Relaxed structures from a DFT study of the gas-phase reaction Hf(CH3O)3Cp + SiH3OH → Hf(OSiH3)(CH3O)3 + CpH; second reactant: a molecular model of a lone silanol, in its smallest model, surface modeled: silica

They can include metastable forms and fragments. Learned potentials proposed many of the starting structures.

The reactants' complex (8 C, 18 H, 1 Hf, 4 O and 1 Si atoms, singlet), relaxed in ωB97X-D3(BJ):
32
pbc="F F F"
Hf 0.229 0.327 0.121
C -0.28 -1.601 2.695
H -0.118 -2.684 2.547
H -1.371 -1.43 2.777
H 0.18 -1.322 3.661
O 0.276 -0.866 1.652
C 1.817 2.18 2.076
H 1.766 1.413 2.872
H 2.834 2.611 2.082
H 1.108 2.989 2.339
O 1.523 1.635 0.821
C 0.099 -2.636 -1.117
H -0.883 -2.705 -1.618
H -0.007 -2.952 -0.068
H 0.8 -3.32 -1.625
O 0.596 -1.32 -1.168
C -1.435 1.811 -1.044
H -1.073 2.445 -1.854
C -1.936 0.49 -1.183
H -2.009 -0.069 -2.116
C -2.273 0.014 0.106
H -2.662 -0.977 0.343
C -1.985 1.042 1.044
H -2.117 0.978 2.124
C -1.474 2.154 0.332
H -1.139 3.096 0.766
O 1.374 0.716 -1.758
H 1.895 1.478 -2.026
Si 1.445 -0.699 -2.779
H 2.419 -1.816 -2.604
H 0.216 -1.064 -3.544
H 2.187 0.083 -3.852
